Relaxed surfaces of HfPb4S6 (R-3c)

Miller indices refer to the conventional cell with roughly a = 11.4 Å, c = 14.6 Å. A slab's termination, or an adsorbate's site, needn't be the most stable one. Unless it was free, the lattice is the bulk crystal's, which may come from another functional.

A (01-12) slab (4 Hf, 16 Pb and 24 S atoms), relaxed in r2SCAN+rVV10 with the first 12 atoms held:
44
Lattice="8.1499 0 0 0 11.5264 0 0 0 26.5251" pbc="T T F"
S 3.524 7.82 11.781
S 7.599 9.47 11.781
S 0.467 1.337 12.5
S 4.542 4.426 12.5
Pb 6.115 0 13.263
Pb 2.04 5.763 13.263
Pb 6.115 7.319 13.263
Pb 2.04 9.971 13.263
S 3.613 1.337 14.025
S 7.688 4.426 14.025
S 0.556 7.82 14.745
S 4.631 9.47 14.745
Pb 5.832 5.852 7.628
Pb 1.757 11.438 7.628
S 3.571 7.19 8.246
S 7.646 10.099 8.246
S 0.676 1.965 8.916
S 4.751 3.798 8.916
Pb 0.849 8.153 9.792
Pb 4.924 9.137 9.792
S 6.44 6.593 10.13
S 2.365 10.697 10.13
Hf 7.931 0.114 10.285
Hf 3.856 5.65 10.285
S 5.634 0.823 10.581
S 1.559 4.94 10.581
Pb 2.77 2.189 11.075
Pb 6.845 3.575 11.075
Pb 0.783 2.271 15.391
Pb 4.858 3.493 15.391
S 6.483 0.785 16.08
S 2.408 4.978 16.08
Hf 3.82 0.014 16.233
Hf 7.895 5.749 16.233
S 5.644 6.557 16.161
S 1.569 10.733 16.161
Pb 2.649 8.019 16.688
Pb 6.724 9.27 16.688
S 3.608 2.087 17.642
S 7.683 3.676 17.642
S 0.567 7.043 18.244
S 4.642 10.246 18.244
Pb 5.91 1.168 18.665
Pb 1.835 4.595 18.665

A (01-12) slab (4 Hf, 16 Pb and 24 S atoms), relaxed in r2SCAN+rVV10 with the first 18 atoms held:
44
Lattice="8.1499 0 0 0 11.5264 0 0 0 27.2448" pbc="T T F"
S 0.467 1.337 11.738
S 4.542 4.426 11.738
Pb 6.115 0 12.5
Pb 2.04 5.763 12.5
Pb 6.115 7.319 12.5
Pb 2.04 9.971 12.5
S 3.613 1.337 13.263
S 7.688 4.426 13.263
S 0.556 7.82 13.982
S 4.631 9.47 13.982
Pb 0.94 2.104 14.604
Pb 5.015 3.659 14.604
S 6.521 0.72 15.319
S 2.447 5.043 15.319
Hf 4.078 0 15.381
Hf 0.003 5.763 15.381
S 5.709 6.483 15.444
S 1.634 10.807 15.444
S 2.815 7.546 7.561
S 6.89 9.743 7.561
Pb 8.111 7.449 8.528
Pb 4.036 9.84 8.528
S 1.791 0.187 8.637
S 5.866 5.577 8.637
Hf 3.667 6.211 9.347
Hf 7.742 11.079 9.347
S 5.713 0.908 9.713
S 1.638 4.855 9.713
Pb 2.749 2.193 10.454
Pb 6.824 3.57 10.454
S 3.82 8.123 10.878
S 7.895 9.167 10.878
Pb 2.868 8.053 16.013
Pb 6.943 9.237 16.013
S 3.377 1.878 16.89
S 7.452 3.885 16.89
S 0.501 7.251 17.417
S 4.575 10.039 17.417
Pb 6.073 5.871 18.282
Pb 1.998 11.419 18.282
Pb 6.229 1.874 18.399
Pb 2.154 3.89 18.399
S 0.723 1.88 19.519
S 4.798 3.883 19.519
